Relaxed structures from a DFT study of these cases:
- the reaction aniline → C6H6N* + H* (by C-H scission) on bare Cu(111)
- the reaction aniline → NHPh* + H* (by N-H scission) on bare Cu(111)
- aniline adsorbed on bare Cu(111)

They can include metastable forms and reference structures, such as a clean host or a free molecule. Learned potentials proposed many of the starting structures, and made any amorphous part.

A slab (C6Cu64H7N), relaxed in r2SCAN+rVV10 with the first 32 atoms held:
78
Lattice="10.07 0 0 -5.035 8.7209 0 0 0 27.5" pbc="T T F"
Cu 0 1.454 6
Cu 2.518 1.454 6
Cu 5.035 1.454 6
Cu 7.552 1.454 6
Cu -1.259 3.634 6
Cu 1.259 3.634 6
Cu 3.776 3.634 6
Cu 6.294 3.634 6
Cu -2.518 5.814 6
Cu 0 5.814 6
Cu 2.518 5.814 6
Cu 5.035 5.814 6
Cu -3.776 7.994 6
Cu -1.259 7.994 6
Cu 1.259 7.994 6
Cu 3.776 7.994 6
Cu 1.259 0.727 8.056
Cu 3.776 0.727 8.056
Cu 6.294 0.727 8.056
Cu 8.811 0.727 8.056
Cu 0 2.907 8.056
Cu 2.518 2.907 8.056
Cu 5.035 2.907 8.056
Cu 7.552 2.907 8.056
Cu -1.259 5.087 8.056
Cu 1.259 5.087 8.056
Cu 3.776 5.087 8.056
Cu 6.294 5.087 8.056
Cu -2.518 7.267 8.056
Cu 0 7.267 8.056
Cu 2.518 7.267 8.056
Cu 5.035 7.267 8.056
Cu 2.507 0.005 10.089
Cu 5.029 0.006 10.09
Cu 7.547 0.003 10.091
Cu 10.059 0.002 10.089
Cu 1.252 2.183 10.1
Cu 3.769 2.184 10.101
Cu 6.285 2.182 10.091
Cu 8.802 2.184 10.096
Cu -2.524 4.379 10.131
Cu -0.007 4.364 10.118
Cu 2.512 4.365 10.1
Cu 5.025 4.367 10.089
Cu -3.774 6.539 10.12
Cu -1.279 6.537 10.131
Cu 1.251 6.546 10.096
Cu 3.769 6.549 10.089
Cu -0.008 1.448 12.129
Cu 7.534 1.45 12.125
Cu 2.513 1.455 12.141
Cu 5.025 1.459 12.147
Cu -1.267 3.61 12.132
Cu 1.271 3.626 12.136
Cu 3.772 3.636 12.141
Cu 6.26 3.621 12.111
Cu 0.016 5.832 12.132
Cu 2.517 5.823 12.129
Cu 4.999 5.817 12.122
Cu -3.798 8.023 12.122
Cu -1.265 8.029 12.111
Cu 1.253 8.011 12.125
Cu 3.765 8 12.139
Cu -2.555 5.835 12.245
N -2.49 5.799 14.457
H 6.729 5.329 14.741
H -2.509 6.771 14.739
C -1.307 5.116 14.814
H 7.822 3.178 14.853
C -1.312 3.722 14.922
C -0.102 5.818 14.92
H -0.099 6.901 14.851
C -0.116 3.041 15.132
C 1.086 5.122 15.13
H -0.13 1.959 15.203
C 1.088 3.734 15.224
H 2.016 5.676 15.2
H 2.018 3.197 15.364

A slab (C6Cu64H7N), relaxed in r2SCAN+rVV10 with the first 32 atoms held:
78
Lattice="10.07 0 0 -5.035 8.7209 0 0 0 27.5" pbc="T T F"
Cu 0 1.454 6
Cu 2.518 1.454 6
Cu 5.035 1.454 6
Cu 7.552 1.454 6
Cu -1.259 3.634 6
Cu 1.259 3.634 6
Cu 3.776 3.634 6
Cu 6.294 3.634 6
Cu -2.518 5.814 6
Cu 0 5.814 6
Cu 2.518 5.814 6
Cu 5.035 5.814 6
Cu -3.776 7.994 6
Cu -1.259 7.994 6
Cu 1.259 7.994 6
Cu 3.776 7.994 6
Cu 1.259 0.727 8.056
Cu 3.776 0.727 8.056
Cu 6.294 0.727 8.056
Cu 8.811 0.727 8.056
Cu 0 2.907 8.056
Cu 2.518 2.907 8.056
Cu 5.035 2.907 8.056
Cu 7.552 2.907 8.056
Cu -1.259 5.087 8.056
Cu 1.259 5.087 8.056
Cu 3.776 5.087 8.056
Cu 6.294 5.087 8.056
Cu -2.518 7.267 8.056
Cu 0 7.267 8.056
Cu 2.518 7.267 8.056
Cu 5.035 7.267 8.056
Cu 2.505 0.003 10.091
Cu 5.027 0.005 10.099
Cu 7.547 0.002 10.092
Cu 10.062 0.001 10.087
Cu 1.252 2.199 10.121
Cu 3.769 2.184 10.097
Cu 6.285 2.185 10.099
Cu 8.802 2.185 10.096
Cu 0.005 4.357 10.142
Cu 2.498 4.357 10.121
Cu 5.026 4.369 10.091
Cu 7.545 4.368 10.102
Cu -1.269 6.543 10.101
Cu 1.25 6.545 10.096
Cu 3.772 6.548 10.087
Cu 6.282 6.548 10.098
Cu -0.019 1.436 12.108
Cu 2.522 1.44 12.125
Cu 7.535 1.448 12.128
Cu 5.027 1.458 12.148
Cu -1.297 3.624 12.129
Cu 3.791 3.637 12.125
Cu 6.272 3.637 12.132
Cu -2.548 5.832 12.134
Cu 2.524 5.839 12.109
Cu 5.018 5.822 12.137
Cu -0.011 5.852 12.128
Cu -3.792 8.005 12.137
Cu -1.273 8.011 12.132
Cu 1.253 8.011 12.128
Cu 3.767 8 12.141
Cu 1.274 3.625 12.25
N 1.215 3.66 14.459
H 1.237 2.686 14.74
H 2.068 4.128 14.743
C 0.034 4.34 14.832
H -1.173 2.555 14.867
C -1.169 3.637 14.946
C 0.039 5.733 14.948
H 0.974 6.279 14.869
H 6.785 3.776 15.242
C -2.355 4.33 15.17
C -1.156 6.412 15.172
H -1.142 7.493 15.245
C -2.358 5.718 15.27
H -3.288 6.254 15.418

A slab (C6Cu64H7N), relaxed in r2SCAN+rVV10 with the first 32 atoms held:
78
Lattice="10.07 0 0 -5.035 8.7209 0 0 0 27.5" pbc="T T F"
Cu 0 1.454 6
Cu 2.518 1.454 6
Cu 5.035 1.454 6
Cu 7.552 1.454 6
Cu -1.259 3.634 6
Cu 1.259 3.634 6
Cu 3.776 3.634 6
Cu 6.294 3.634 6
Cu -2.518 5.814 6
Cu 0 5.814 6
Cu 2.518 5.814 6
Cu 5.035 5.814 6
Cu -3.776 7.994 6
Cu -1.259 7.994 6
Cu 1.259 7.994 6
Cu 3.776 7.994 6
Cu 1.259 0.727 8.056
Cu 3.776 0.727 8.056
Cu 6.294 0.727 8.056
Cu 8.811 0.727 8.056
Cu 0 2.907 8.056
Cu 2.518 2.907 8.056
Cu 5.035 2.907 8.056
Cu 7.552 2.907 8.056
Cu -1.259 5.087 8.056
Cu 1.259 5.087 8.056
Cu 3.776 5.087 8.056
Cu 6.294 5.087 8.056
Cu -2.518 7.267 8.056
Cu 0 7.267 8.056
Cu 2.518 7.267 8.056
Cu 5.035 7.267 8.056
Cu 0.001 0 10.114
Cu 2.501 0 10.113
Cu 5.028 0.005 10.09
Cu 7.544 0.005 10.09
Cu 1.251 2.186 10.096
Cu 3.772 2.182 10.086
Cu 6.287 2.182 10.086
Cu 8.8 2.182 10.085
Cu -2.524 4.373 10.107
Cu -0.005 4.364 10.094
Cu 2.508 4.364 10.094
Cu 5.027 4.372 10.107
Cu -1.271 6.542 10.107
Cu 1.251 6.549 10.088
Cu 3.774 6.543 10.107
Cu 6.286 6.548 10.166
Cu -0.017 1.48 12.124
Cu 2.516 1.48 12.122
Cu 5.026 1.458 12.132
Cu 7.544 1.458 12.133
Cu -1.254 3.625 12.123
Cu 1.25 3.639 12.145
Cu 3.754 3.625 12.122
Cu 6.286 3.615 12.106
Cu 0.011 5.813 12.123
Cu 2.488 5.813 12.123
Cu -1.248 8.01 12.114
Cu 1.25 8.001 12.137
Cu 3.747 8.01 12.116
Cu -2.49 5.8 12.182
Cu 4.99 5.8 12.181
Cu -3.786 8.032 12.206
H 1.236 0.274 14.695
C -2.586 7.204 14.705
C 5.074 7.193 14.708
H -1.644 7.744 14.713
H 4.127 7.724 14.717
C -3.794 7.912 14.659
H 5.455 3.236 14.814
H 7.14 3.243 14.809
C -2.57 5.812 14.776
C 5.072 5.8 14.781
C 6.289 5.092 14.865
H -1.628 5.283 14.87
H 4.135 5.263 14.875
N 6.296 3.74 15.063

A slab (C6Cu64H7N), relaxed in r2SCAN+rVV10 with the first 32 atoms held:
78
Lattice="10.07 0 0 -5.035 8.7209 0 0 0 27.5" pbc="T T F"
Cu 0 1.454 6
Cu 2.518 1.454 6
Cu 5.035 1.454 6
Cu 7.552 1.454 6
Cu -1.259 3.634 6
Cu 1.259 3.634 6
Cu 3.776 3.634 6
Cu 6.294 3.634 6
Cu -2.518 5.814 6
Cu 0 5.814 6
Cu 2.518 5.814 6
Cu 5.035 5.814 6
Cu -3.776 7.994 6
Cu -1.259 7.994 6
Cu 1.259 7.994 6
Cu 3.776 7.994 6
Cu 1.259 0.727 8.056
Cu 3.776 0.727 8.056
Cu 6.294 0.727 8.056
Cu 8.811 0.727 8.056
Cu 0 2.907 8.056
Cu 2.518 2.907 8.056
Cu 5.035 2.907 8.056
Cu 7.552 2.907 8.056
Cu -1.259 5.087 8.056
Cu 1.259 5.087 8.056
Cu 3.776 5.087 8.056
Cu 6.294 5.087 8.056
Cu -2.518 7.267 8.056
Cu 0 7.267 8.056
Cu 2.518 7.267 8.056
Cu 5.035 7.267 8.056
Cu 2.508 0.005 10.09
Cu 5.029 0.005 10.091
Cu 7.549 0.003 10.086
Cu 10.059 0.003 10.086
Cu -1.266 2.192 10.113
Cu 1.249 2.184 10.094
Cu 3.768 2.185 10.099
Cu 6.288 2.184 10.094
Cu -2.516 4.367 10.131
Cu -0.016 4.368 10.13
Cu 2.509 4.366 10.096
Cu 5.028 4.366 10.095
Cu -1.266 6.536 10.128
Cu 1.248 6.543 10.104
Cu 3.769 6.55 10.087
Cu 6.289 6.542 10.106
Cu 0 1.442 12.125
Cu 7.533 1.443 12.123
Cu 2.508 1.461 12.14
Cu 5.025 1.461 12.138
Cu 1.273 3.626 12.12
Cu 3.767 3.638 12.144
Cu 6.261 3.627 12.118
Cu 2.526 5.823 12.123
Cu 5.009 5.823 12.124
Cu -3.795 8.014 12.123
Cu -1.269 8.027 12.11
Cu 1.259 8.013 12.121
Cu 3.767 8.001 12.136
Cu -1.268 3.611 12.198
Cu -2.556 5.836 12.173
Cu 0.022 5.836 12.172
H -1.268 2.655 14.722
C -1.267 3.739 14.699
H 0.882 3.914 14.747
H 6.655 3.919 14.748
C -2.47 4.453 14.749
C -0.062 4.451 14.747
C -2.477 5.844 14.826
C -0.052 5.841 14.825
H -2.104 8.41 14.831
H -0.421 8.409 14.829
H -3.416 6.379 14.91
H 0.889 6.374 14.908
C -1.263 6.558 14.906
N -1.263 7.913 15.089

A slab (C6Cu64H7N), relaxed in r2SCAN+rVV10 with the first 32 atoms held:
78
Lattice="10.07 0 0 -5.035 8.7209 0 0 0 27.5" pbc="T T F"
Cu 0 1.454 6
Cu 2.518 1.454 6
Cu 5.035 1.454 6
Cu 7.552 1.454 6
Cu -1.259 3.634 6
Cu 1.259 3.634 6
Cu 3.776 3.634 6
Cu 6.294 3.634 6
Cu -2.518 5.814 6
Cu 0 5.814 6
Cu 2.518 5.814 6
Cu 5.035 5.814 6
Cu -3.776 7.994 6
Cu -1.259 7.994 6
Cu 1.259 7.994 6
Cu 3.776 7.994 6
Cu 1.259 0.727 8.056
Cu 3.776 0.727 8.056
Cu 6.294 0.727 8.056
Cu 8.811 0.727 8.056
Cu 0 2.907 8.056
Cu 2.518 2.907 8.056
Cu 5.035 2.907 8.056
Cu 7.552 2.907 8.056
Cu -1.259 5.087 8.056
Cu 1.259 5.087 8.056
Cu 3.776 5.087 8.056
Cu 6.294 5.087 8.056
Cu -2.518 7.267 8.056
Cu 0 7.267 8.056
Cu 2.518 7.267 8.056
Cu 5.035 7.267 8.056
Cu 2.51 0.005 10.103
Cu 5.027 0.005 10.101
Cu 7.544 0.008 10.11
Cu 10.063 0.004 10.101
Cu 1.251 2.184 10.097
Cu 3.769 2.185 10.101
Cu 6.291 2.189 10.126
Cu 8.798 2.181 10.111
Cu -0.006 4.366 10.093
Cu 2.511 4.369 10.089
Cu 5.029 4.363 10.11
Cu 7.539 4.362 10.113
Cu -1.267 6.545 10.098
Cu 1.254 6.544 10.09
Cu 3.766 6.544 10.091
Cu 6.285 6.546 10.1
Cu 0.005 1.455 12.134
Cu 2.507 1.46 12.148
Cu 5.013 1.452 12.133
Cu -1.251 3.647 12.116
Cu 1.26 3.641 12.124
Cu 3.751 3.643 12.13
Cu -2.526 5.834 12.132
Cu -0.003 5.826 12.123
Cu 2.507 5.819 12.14
Cu 5.016 5.832 12.13
Cu -3.785 8.001 12.146
Cu -1.268 7.998 12.148
Cu 1.245 7.985 12.13
Cu 3.772 7.989 12.131
Cu 7.549 1.442 12.173
Cu 6.27 3.655 12.176
H 5.389 1.597 14.808
C 6.303 2.18 14.842
H 7.605 0.463 14.896
C 7.547 1.546 14.898
C 6.252 3.576 14.885
H 0.612 3.985 14.938
H 5.294 4.084 14.875
H -0.291 5.395 14.933
C 8.719 2.29 14.994
C 7.42 4.327 14.983
H -2.704 5.41 15.035
H -0.391 1.786 15.052
C -1.396 3.694 15.054
N -0.247 4.43 15.233

A slab (C6Cu64H7N), relaxed in r2SCAN+rVV10 with the first 32 atoms held:
78
Lattice="10.07 0 0 -5.035 8.7209 0 0 0 27.5" pbc="T T F"
Cu 0 1.454 6
Cu 2.518 1.454 6
Cu 5.035 1.454 6
Cu 7.552 1.454 6
Cu -1.259 3.634 6
Cu 1.259 3.634 6
Cu 3.776 3.634 6
Cu 6.294 3.634 6
Cu -2.518 5.814 6
Cu 0 5.814 6
Cu 2.518 5.814 6
Cu 5.035 5.814 6
Cu -3.776 7.994 6
Cu -1.259 7.994 6
Cu 1.259 7.994 6
Cu 3.776 7.994 6
Cu 1.259 0.727 8.056
Cu 3.776 0.727 8.056
Cu 6.294 0.727 8.056
Cu 8.811 0.727 8.056
Cu 0 2.907 8.056
Cu 2.518 2.907 8.056
Cu 5.035 2.907 8.056
Cu 7.552 2.907 8.056
Cu -1.259 5.087 8.056
Cu 1.259 5.087 8.056
Cu 3.776 5.087 8.056
Cu 6.294 5.087 8.056
Cu -2.518 7.267 8.056
Cu 0 7.267 8.056
Cu 2.518 7.267 8.056
Cu 5.035 7.267 8.056
Cu 2.511 0.009 10.091
Cu 7.533 -0.001 10.143
Cu 10.062 0.008 10.102
Cu 1.255 2.188 10.098
Cu 3.766 2.188 10.087
Cu 6.287 2.186 10.097
Cu 8.805 2.184 10.104
Cu -0.004 4.365 10.091
Cu 2.511 4.363 10.087
Cu 5.024 4.364 10.092
Cu 7.545 4.366 10.099
Cu -1.267 6.546 10.097
Cu 3.769 6.548 10.098
Cu 6.286 6.546 10.098
Cu 1.25 6.56 10.121
Cu 0.003 8.718 10.121
Cu 0.013 1.471 12.131
Cu 2.516 1.462 12.137
Cu 5.008 1.48 12.11
Cu 7.542 1.493 12.131
Cu 1.255 3.647 12.135
Cu 3.765 3.64 12.144
Cu -1.265 3.653 12.13
Cu 6.278 3.653 12.129
Cu -2.53 5.82 12.147
Cu -0.024 5.803 12.125
Cu 2.517 5.798 12.11
Cu 5.033 5.81 12.131
Cu -3.772 7.997 12.131
Cu -1.292 7.998 12.126
Cu 3.796 7.986 12.132
Cu 1.224 7.988 12.247
N 1.303 8.031 14.469
H 1.296 7.058 14.75
C 7.512 0.007 14.825
H 0.446 8.489 14.753
C 7.491 1.401 14.929
H 6.549 1.934 14.861
H 3.708 6.959 14.865
C 3.691 8.042 14.931
C 9.907 0.032 15.13
C 8.68 2.097 15.132
C -0.177 1.42 15.219
H -1.417 3.179 15.198
H -4.261 8.211 15.195
H 0.748 1.969 15.347

A slab (C6Cu64H7N), relaxed in r2SCAN+rVV10 with the first 32 atoms held:
78
Lattice="10.07 0 0 -5.035 8.7209 0 0 0 27.5" pbc="T T F"
Cu 0 1.454 6
Cu 2.518 1.454 6
Cu 5.035 1.454 6
Cu 7.552 1.454 6
Cu -1.259 3.634 6
Cu 1.259 3.634 6
Cu 3.776 3.634 6
Cu 6.294 3.634 6
Cu -2.518 5.814 6
Cu 0 5.814 6
Cu 2.518 5.814 6
Cu 5.035 5.814 6
Cu -3.776 7.994 6
Cu -1.259 7.994 6
Cu 1.259 7.994 6
Cu 3.776 7.994 6
Cu 1.259 0.727 8.056
Cu 3.776 0.727 8.056
Cu 6.294 0.727 8.056
Cu 8.811 0.727 8.056
Cu 0 2.907 8.056
Cu 2.518 2.907 8.056
Cu 5.035 2.907 8.056
Cu 7.552 2.907 8.056
Cu -1.259 5.087 8.056
Cu 1.259 5.087 8.056
Cu 3.776 5.087 8.056
Cu 6.294 5.087 8.056
Cu -2.518 7.267 8.056
Cu 0 7.267 8.056
Cu 2.518 7.267 8.056
Cu 5.035 7.267 8.056
Cu 2.52 0.001 10.085
Cu 7.542 0.018 10.102
Cu 10.056 0.02 10.108
Cu 1.242 2.182 10.104
Cu 3.773 2.192 10.09
Cu 6.295 2.199 10.131
Cu 8.803 2.186 10.07
Cu -0.019 4.354 10.102
Cu 2.533 4.356 10.122
Cu 5.038 4.37 10.135
Cu -1.262 6.538 10.083
Cu 1.255 6.535 10.092
Cu 3.771 6.544 10.113
Cu 6.288 6.545 10.087
Cu -0.003 8.717 10.075
Cu 7.526 4.336 10.155
Cu 2.503 1.449 12.115
Cu 5.028 1.384 12.08
Cu 1.259 3.646 12.117
Cu -2.493 5.832 12.094
Cu -0.011 5.813 12.13
Cu 2.487 5.833 12.137
Cu 5.05 5.913 12.127
Cu -3.769 8.044 12.103
Cu -1.265 7.989 12.125
Cu 1.247 7.992 12.129
Cu 3.749 8.024 12.124
Cu -0.012 1.48 12.182
Cu 7.553 1.457 12.179
Cu -1.26 3.632 12.192
Cu 3.765 3.601 12.174
Cu 6.28 3.633 12.298
H 8.8 2.179 13.142
N 4.983 3.757 13.82
H 6.62 5.788 14.344
H 4.714 2.966 14.396
C 4.623 4.988 14.403
C 5.571 6.029 14.496
H 2.577 4.454 14.819
C 3.308 5.256 14.846
C 5.193 7.306 14.937
H -4.125 8.085 15.003
C 2.949 6.522 15.283
C 3.88 7.564 15.301
H 1.925 6.706 15.586
H 3.585 8.557 15.616

A slab (C6Cu64H7N), relaxed in r2SCAN+rVV10 with the first 32 atoms held:
78
Lattice="10.07 0 0 -5.035 8.7209 0 0 0 27.5" pbc="T T F"
Cu 0 1.454 6
Cu 2.518 1.454 6
Cu 5.035 1.454 6
Cu 7.552 1.454 6
Cu -1.259 3.634 6
Cu 1.259 3.634 6
Cu 3.776 3.634 6
Cu 6.294 3.634 6
Cu -2.518 5.814 6
Cu 0 5.814 6
Cu 2.518 5.814 6
Cu 5.035 5.814 6
Cu -3.776 7.994 6
Cu -1.259 7.994 6
Cu 1.259 7.994 6
Cu 3.776 7.994 6
Cu 1.259 0.727 8.056
Cu 3.776 0.727 8.056
Cu 6.294 0.727 8.056
Cu 8.811 0.727 8.056
Cu 0 2.907 8.056
Cu 2.518 2.907 8.056
Cu 5.035 2.907 8.056
Cu 7.552 2.907 8.056
Cu -1.259 5.087 8.056
Cu 1.259 5.087 8.056
Cu 3.776 5.087 8.056
Cu 6.294 5.087 8.056
Cu -2.518 7.267 8.056
Cu 0 7.267 8.056
Cu 2.518 7.267 8.056
Cu 5.035 7.267 8.056
Cu 5.036 0.011 10.107
Cu 7.54 0.017 10.108
Cu 10.056 0.003 10.082
Cu 1.25 2.182 10.092
Cu 3.786 2.178 10.107
Cu 6.289 2.18 10.065
Cu 8.796 2.203 10.136
Cu -0.007 4.371 10.113
Cu 2.504 4.368 10.093
Cu 5.042 4.359 10.093
Cu -3.769 6.538 10.104
Cu -1.262 6.524 10.142
Cu 1.223 6.534 10.127
Cu 3.763 6.553 10.074
Cu -2.523 8.715 10.083
Cu -2.517 4.368 10.15
Cu -0.011 1.433 12.123
Cu 2.524 1.439 12.122
Cu 1.286 3.591 12.11
Cu 3.764 3.645 12.112
Cu 6.259 3.609 12.147
Cu 2.531 5.835 12.108
Cu 4.987 5.822 12.095
Cu -3.804 8.029 12.103
Cu -1.261 8.028 12.102
Cu 1.251 7.989 12.132
Cu 3.762 8.006 12.13
Cu 5.034 1.459 12.196
Cu 7.539 1.465 12.188
Cu -1.218 3.644 12.196
Cu -2.6 5.846 12.195
Cu 0.013 5.821 12.299
H 6.296 2.201 13.144
C -0.288 4.784 13.981
H 1.716 3.959 14.163
N -2.5 5.778 14.258
H -2.217 6.73 14.484
C 0.698 3.954 14.567
C -1.503 4.839 14.699
H 6.668 5.609 14.693
C 0.455 3.143 15.671
C -1.764 4.038 15.807
H 1.242 2.499 16.047
C -0.794 3.162 16.275
H 7.343 4.104 16.304
H -1.006 2.525 17.125
